Relaxed structures: Cmcm TaB(001) on R-3m SnSb2Te4(0001)

9 cells of TaB(001) on 8 of SnSb2Te4(0001), with [010] along [1-210]; the film is strained by +1.9% and +0.0% in the plane and −0.4% along its normal. The learned potential PET-MAD placed the film on the substrate, for up to three pairs of terminations. DFT then relaxed up to 6 Å on each side of the interface, with the rest of the substrate held and the rest of the film rigid, and the same atoms of each slab alone.

The interface (72 B, 32 Sb, 16 Sn, 72 Ta and 64 Te atoms), relaxed in r2SCAN+rVV10:
256
Lattice="-8.6659 0 0 4.3329 -15.0097 0 0 0 51.84" pbc="T T F"
Te -2.165 -13.755 6.549
Te 2.168 -13.755 6.549
Te -4.331 -10.002 6.549
Te 0.002 -10.002 6.549
Te -6.498 -6.25 6.549
Te -2.165 -6.25 6.549
Te -4.331 -2.498 6.549
Te 0.002 -2.498 6.549
Sb -4.329 -15.003 8.214
Sb 0.004 -15.003 8.214
Sb -2.162 -11.251 8.214
Sb 2.171 -11.251 8.214
Sb -4.329 -7.498 8.214
Sb 0.004 -7.498 8.214
Sb -6.495 -3.746 8.214
Sb -2.162 -3.746 8.214
Te -4.335 -12.506 10.198
Te -0.002 -12.506 10.198
Te -2.168 -8.754 10.198
Te 2.165 -8.754 10.198
Te -4.335 -5.001 10.198
Te -0.002 -5.001 10.198
Te -6.501 -1.249 10.198
Te -2.168 -1.249 10.198
Sn -2.167 -13.759 12.071
Sn 2.167 -13.759 12.071
Sn -4.333 -10.006 12.071
Sn 0 -10.006 12.071
Sn -6.499 -6.254 12.071
Sn -2.167 -6.254 12.071
Sn -4.333 -2.502 12.071
Sn 0 -2.502 12.071
Te -2.166 -11.257 13.952
Te 2.167 -11.257 13.952
Te -4.333 -7.505 13.952
Te 0 -7.505 13.952
Te -6.499 -3.752 13.952
Te -2.167 -3.752 13.952
Te -4.333 0 13.952
Te 0 0 13.952
Sb -4.333 -12.508 15.927
Sb 0 -12.508 15.927
Sb -2.167 -8.756 15.927
Sb 2.167 -8.756 15.927
Sb -4.333 -5.003 15.927
Sb 0 -5.003 15.927
Sb -6.499 -1.251 15.927
Sb -2.167 -1.251 15.927
Te -2.167 -13.759 17.584
Te 2.167 -13.759 17.584
Te -4.333 -10.006 17.584
Te 0 -10.006 17.584
Te -6.499 -6.254 17.584
Te -2.167 -6.254 17.584
Te -4.333 -2.502 17.584
Te 0 -2.502 17.584
Te -2.166 -11.257 20.661
Te 2.167 -11.257 20.661
Te -4.333 -7.505 20.661
Te 0 -7.505 20.661
Te -6.499 -3.752 20.661
Te -2.167 -3.752 20.661
Te -4.333 0 20.661
Te 0 0 20.661
Sb -4.333 -12.508 22.318
Sb 0 -12.508 22.318
Sb -2.167 -8.756 22.318
Sb 2.167 -8.756 22.318
Sb -4.333 -5.003 22.318
Sb 0 -5.003 22.318
Sb -6.499 -1.251 22.318
Sb -2.167 -1.251 22.318
Te -2.167 -13.759 24.294
Te 2.167 -13.759 24.294
Te -4.333 -10.006 24.294
Te 0 -10.006 24.294
Te -6.499 -6.254 24.294
Te -2.167 -6.254 24.294
Te -4.333 -2.502 24.294
Te 0 -2.502 24.294
Sn -2.166 -11.257 26.174
Sn 2.167 -11.257 26.174
Sn -4.333 -7.505 26.174
Sn 0 -7.505 26.174
Sn -6.499 -3.752 26.174
Sn -2.167 -3.752 26.174
Sn -4.333 0 26.174
Sn 0 0 26.174
Te -0.023 -12.384 27.893
Te 2.107 -8.819 27.98
Te -2.202 -8.745 28.095
Te -4.273 -4.986 28.126
Te 0.044 -4.979 28.056
Te -2.153 -1.289 28.053
Te -6.47 -1.225 28.14
Te -4.308 -12.436 28.152
Sb -1.303 -14.04 29.822
Sb -6.706 -6.43 29.788
Sb -2.322 -6.442 29.91
Sb 1.637 -14.242 29.958
Sb -4.286 -10.085 30.005
Sb 0.065 -10.053 30.308
Sb -4.331 -2.942 30.292
Te 0.103 -7.492 31.706
Te -6.566 -4.218 31.737
Te 2.076 -11.307 31.854
Te -2.317 -4.023 32.045
Te -2.289 -10.544 32.15
Sb 0.299 -1.917 32.259
Te -4.056 -13.772 32.418
Te -4.239 -7.254 32.384
Te -4.116 -0.487 32.436
Ta -3.063 -12.106 34.422
Ta 1.242 -10.524 34.45
Ta -3.11 -8.899 34.381
Ta 1.188 -7.178 34.403
Ta -3.142 -5.457 34.367
Ta -7.367 -3.852 34.414
Ta -3.1 -2.252 34.397
Ta 1.23 -13.791 34.46
B 3.769 -13.808 34.535
B -0.415 -8.863 34.549
B -0.412 -5.495 34.51
B -0.485 -2.184 34.466
Ta -7.367 -0.459 34.452
B -0.426 -12.155 34.554
B -4.791 -10.502 34.558
B -4.896 -7.172 34.577
B -4.805 -3.846 34.556
B -4.89 -0.504 34.597
Ta -1.252 -7.167 35.915
Ta -1.226 -3.857 35.935
B 0.589 -2.156 35.948
Ta -1.258 -0.517 35.944
B -3.766 -13.821 35.968
Ta -1.244 -13.802 35.976
B 0.58 -12.158 36.036
Ta 3.084 -12.137 35.976
B -3.764 -10.496 36.03
Ta -1.225 -10.49 35.966
Ta -5.591 -8.857 35.964
B 0.589 -8.829 36.016
B -3.761 -7.176 35.961
Ta -5.584 -5.494 35.974
B 0.592 -5.503 35.995
B -3.764 -3.848 36.018
Ta -5.572 -2.201 35.975
B -3.746 -0.504 35.963
Ta 1.281 -13.84 37.547
B 3.84 -13.837 37.541
Ta -3.054 -8.821 37.544
Ta 1.275 -7.165 37.548
Ta -3.052 -5.51 37.535
Ta -7.391 -3.832 37.546
Ta -3.048 -2.164 37.539
B -0.495 -2.168 37.533
Ta -7.388 -0.493 37.543
Ta -3.052 -12.167 37.553
B -0.487 -12.158 37.581
B -4.818 -10.494 37.583
Ta 1.28 -10.49 37.563
B -0.495 -8.822 37.566
B -4.824 -7.17 37.557
B -0.495 -5.504 37.551
B -4.818 -3.836 37.58
B -4.821 -0.495 37.557
B -3.786 -13.837 39.117
Ta -1.232 -13.837 39.124
B 0.545 -12.17 39.134
Ta 3.104 -12.171 39.122
B -3.788 -10.497 39.13
Ta -1.229 -10.498 39.121
Ta -5.563 -8.831 39.124
B 0.542 -8.829 39.133
B -3.788 -7.163 39.118
Ta -1.232 -7.164 39.117
Ta -5.564 -5.503 39.124
B 0.544 -5.497 39.126
B -3.787 -3.834 39.124
Ta -1.226 -3.831 39.114
Ta -5.565 -2.165 39.122
B 0.546 -2.161 39.115
B -3.79 -0.499 39.12
Ta -1.228 -0.501 39.113
Ta 1.292 -13.831 40.687
B 3.848 -13.842 40.687
Ta -3.041 -12.163 40.687
B -0.485 -12.174 40.687
B -4.818 -10.507 40.687
Ta 1.292 -10.496 40.687
Ta -3.041 -8.828 40.687
B -0.485 -8.839 40.687
B -4.818 -7.171 40.687
Ta 1.292 -7.16 40.687
Ta -3.041 -5.492 40.687
B -0.485 -5.503 40.687
Ta -7.374 -3.825 40.687
B -4.818 -3.835 40.687
Ta -3.041 -2.157 40.687
B -0.485 -2.168 40.687
Ta -7.374 -0.489 40.687
B -4.818 -0.5 40.687
B -3.784 -13.833 42.245
B 0.549 -12.165 42.245
B -3.784 -10.498 42.245
B 0.549 -8.83 42.245
B -3.784 -7.162 42.245
B 0.549 -5.494 42.245
B -3.784 -3.827 42.245
B 0.549 -2.159 42.245
B -3.784 -0.491 42.245
Ta -1.227 -13.836 42.255
Ta 3.106 -12.168 42.255
Ta -1.227 -10.5 42.255
Ta -5.559 -8.833 42.255
Ta -1.227 -7.165 42.255
Ta -5.559 -5.497 42.255
Ta -1.227 -3.829 42.255
Ta -5.559 -2.162 42.255
Ta -1.227 -0.494 42.255
B 3.813 -13.834 43.793
B -0.52 -12.167 43.793
B -4.853 -10.499 43.793
B -0.52 -8.831 43.793
B -4.853 -7.163 43.793
B -0.52 -5.496 43.793
B -4.853 -3.828 43.793
B -0.52 -2.16 43.793
B -4.853 -0.492 43.793
Ta 1.294 -13.834 43.877
Ta -3.039 -12.166 43.877
Ta 1.294 -10.498 43.877
Ta -3.039 -8.831 43.877
Ta 1.294 -7.163 43.877
Ta -3.039 -5.495 43.877
Ta -7.372 -3.827 43.877
Ta -3.039 -2.16 43.877
Ta -7.372 -0.492 43.877
B -3.884 -13.834 45.298
Ta -1.166 -13.833 45.348
B 0.449 -12.167 45.298
Ta 3.167 -12.166 45.348
B -3.884 -10.499 45.298
Ta -1.166 -10.498 45.348
Ta -5.499 -8.83 45.348
B 0.449 -8.831 45.298
B -3.884 -7.163 45.298
Ta -1.166 -7.162 45.348
Ta -5.499 -5.495 45.348
B 0.449 -5.496 45.298
B -3.884 -3.828 45.298
Ta -1.166 -3.827 45.348
Ta -5.499 -2.159 45.348
B 0.449 -2.16 45.298
B -3.884 -0.492 45.298
Ta -1.166 -0.491 45.348

The strained slab of Cmcm TaB(001) alone (72 B and 72 Ta atoms), relaxed in r2SCAN+rVV10:
144
Lattice="-8.6659 0 0 4.3329 -15.0097 0 0 0 24" pbc="T T F"
Ta 1.244 -13.814 6.597
B 3.953 -13.816 6.615
Ta -3.089 -12.147 6.597
B -0.38 -12.149 6.615
B -4.713 -10.481 6.615
Ta 1.244 -10.479 6.597
Ta -3.089 -8.811 6.597
B -0.38 -8.813 6.615
B -4.713 -7.146 6.615
Ta 1.244 -7.143 6.597
Ta -3.089 -5.476 6.597
B -0.38 -5.478 6.615
Ta -7.422 -3.808 6.597
B -4.713 -3.81 6.615
Ta -3.089 -2.14 6.597
B -0.38 -2.142 6.615
Ta -7.422 -0.472 6.597
B -4.713 -0.475 6.615
Ta -1.227 -13.818 8.036
Ta 3.106 -12.15 8.036
Ta -1.227 -10.482 8.036
Ta -5.56 -8.815 8.036
Ta -1.227 -7.147 8.036
Ta -5.56 -5.479 8.036
Ta -1.227 -3.812 8.036
Ta -5.56 -2.144 8.036
Ta -1.227 -0.476 8.036
B -3.74 -13.815 8.117
B 0.593 -12.147 8.117
B -3.74 -10.479 8.117
B 0.593 -8.812 8.117
B -3.74 -7.144 8.117
B 0.593 -5.476 8.117
B -3.74 -3.809 8.117
B 0.593 -2.141 8.117
B -3.74 -0.473 8.117
Ta 1.295 -13.814 9.647
Ta -3.038 -12.146 9.647
Ta 1.295 -10.478 9.647
Ta -3.038 -8.81 9.647
Ta 1.295 -7.143 9.647
Ta -3.038 -5.475 9.647
Ta -7.371 -3.807 9.647
Ta -3.038 -2.139 9.647
Ta -7.371 -0.472 9.647
B 3.86 -13.815 9.659
B -0.473 -12.148 9.659
B -4.806 -10.48 9.659
B -0.473 -8.812 9.659
B -4.806 -7.144 9.659
B -0.473 -5.477 9.659
B -4.806 -3.809 9.659
B -0.473 -2.141 9.659
B -4.806 -0.473 9.659
B -3.773 -13.814 11.227
Ta -1.21 -13.818 11.216
B 0.56 -12.146 11.227
Ta 3.123 -12.15 11.216
B -3.773 -10.478 11.227
Ta -1.21 -10.482 11.216
Ta -5.543 -8.814 11.216
B 0.56 -8.811 11.227
B -3.773 -7.143 11.227
Ta -1.21 -7.147 11.216
Ta -5.543 -5.479 11.216
B 0.56 -5.475 11.227
B -3.773 -3.807 11.227
Ta -1.21 -3.811 11.216
Ta -5.543 -2.143 11.216
B 0.56 -2.14 11.227
B -3.773 -0.472 11.227
Ta -1.21 -0.476 11.216
Ta 1.311 -13.81 12.782
B 3.868 -13.82 12.782
B -0.465 -12.152 12.782
Ta -3.022 -12.142 12.782
B -4.798 -10.485 12.782
Ta 1.311 -10.474 12.782
Ta -3.022 -8.806 12.782
B -0.465 -8.817 12.782
B -4.798 -7.149 12.782
Ta 1.311 -7.139 12.782
Ta -3.022 -5.471 12.782
B -0.465 -5.482 12.782
Ta -7.355 -3.803 12.782
B -4.798 -3.814 12.782
Ta -3.022 -2.135 12.782
B -0.465 -2.146 12.782
Ta -7.355 -0.468 12.782
B -4.798 -0.478 12.782
B -3.765 -13.811 14.339
Ta -1.207 -13.814 14.35
B 0.568 -12.144 14.339
Ta 3.126 -12.146 14.35
B -3.765 -10.476 14.339
Ta -1.207 -10.479 14.35
Ta -5.54 -8.811 14.35
B 0.568 -8.808 14.339
B -3.765 -7.141 14.339
Ta -1.207 -7.143 14.35
Ta -5.54 -5.475 14.35
B 0.568 -5.473 14.339
B -3.765 -3.805 14.339
Ta -1.207 -3.808 14.35
Ta -5.54 -2.14 14.35
B 0.568 -2.137 14.339
B -3.765 -0.47 14.339
Ta -1.207 -0.472 14.35
B 3.832 -13.813 15.888
B -0.501 -12.145 15.888
B -4.833 -10.477 15.888
B -0.501 -8.809 15.888
B -4.833 -7.142 15.888
B -0.501 -5.474 15.888
B -4.833 -3.806 15.888
B -0.501 -2.138 15.888
B -4.833 -0.471 15.888
Ta 1.314 -13.812 15.971
Ta -3.019 -12.144 15.971
Ta 1.314 -10.477 15.971
Ta -3.019 -8.809 15.971
Ta 1.314 -7.141 15.971
Ta -3.019 -5.473 15.971
Ta -7.352 -3.806 15.971
Ta -3.019 -2.138 15.971
Ta -7.352 -0.47 15.971
B -3.864 -13.813 17.393
Ta -1.147 -13.812 17.443
B 0.469 -12.145 17.393
Ta 3.186 -12.144 17.443
B -3.864 -10.477 17.393
Ta -1.146 -10.476 17.443
Ta -5.479 -8.809 17.443
B 0.469 -8.809 17.393
B -3.864 -7.142 17.393
Ta -1.146 -7.141 17.443
Ta -5.479 -5.473 17.443
B 0.469 -5.474 17.393
B -3.864 -3.806 17.393
Ta -1.146 -3.805 17.443
Ta -5.479 -2.137 17.443
B 0.469 -2.138 17.393
B -3.864 -0.471 17.393
Ta -1.147 -0.47 17.443
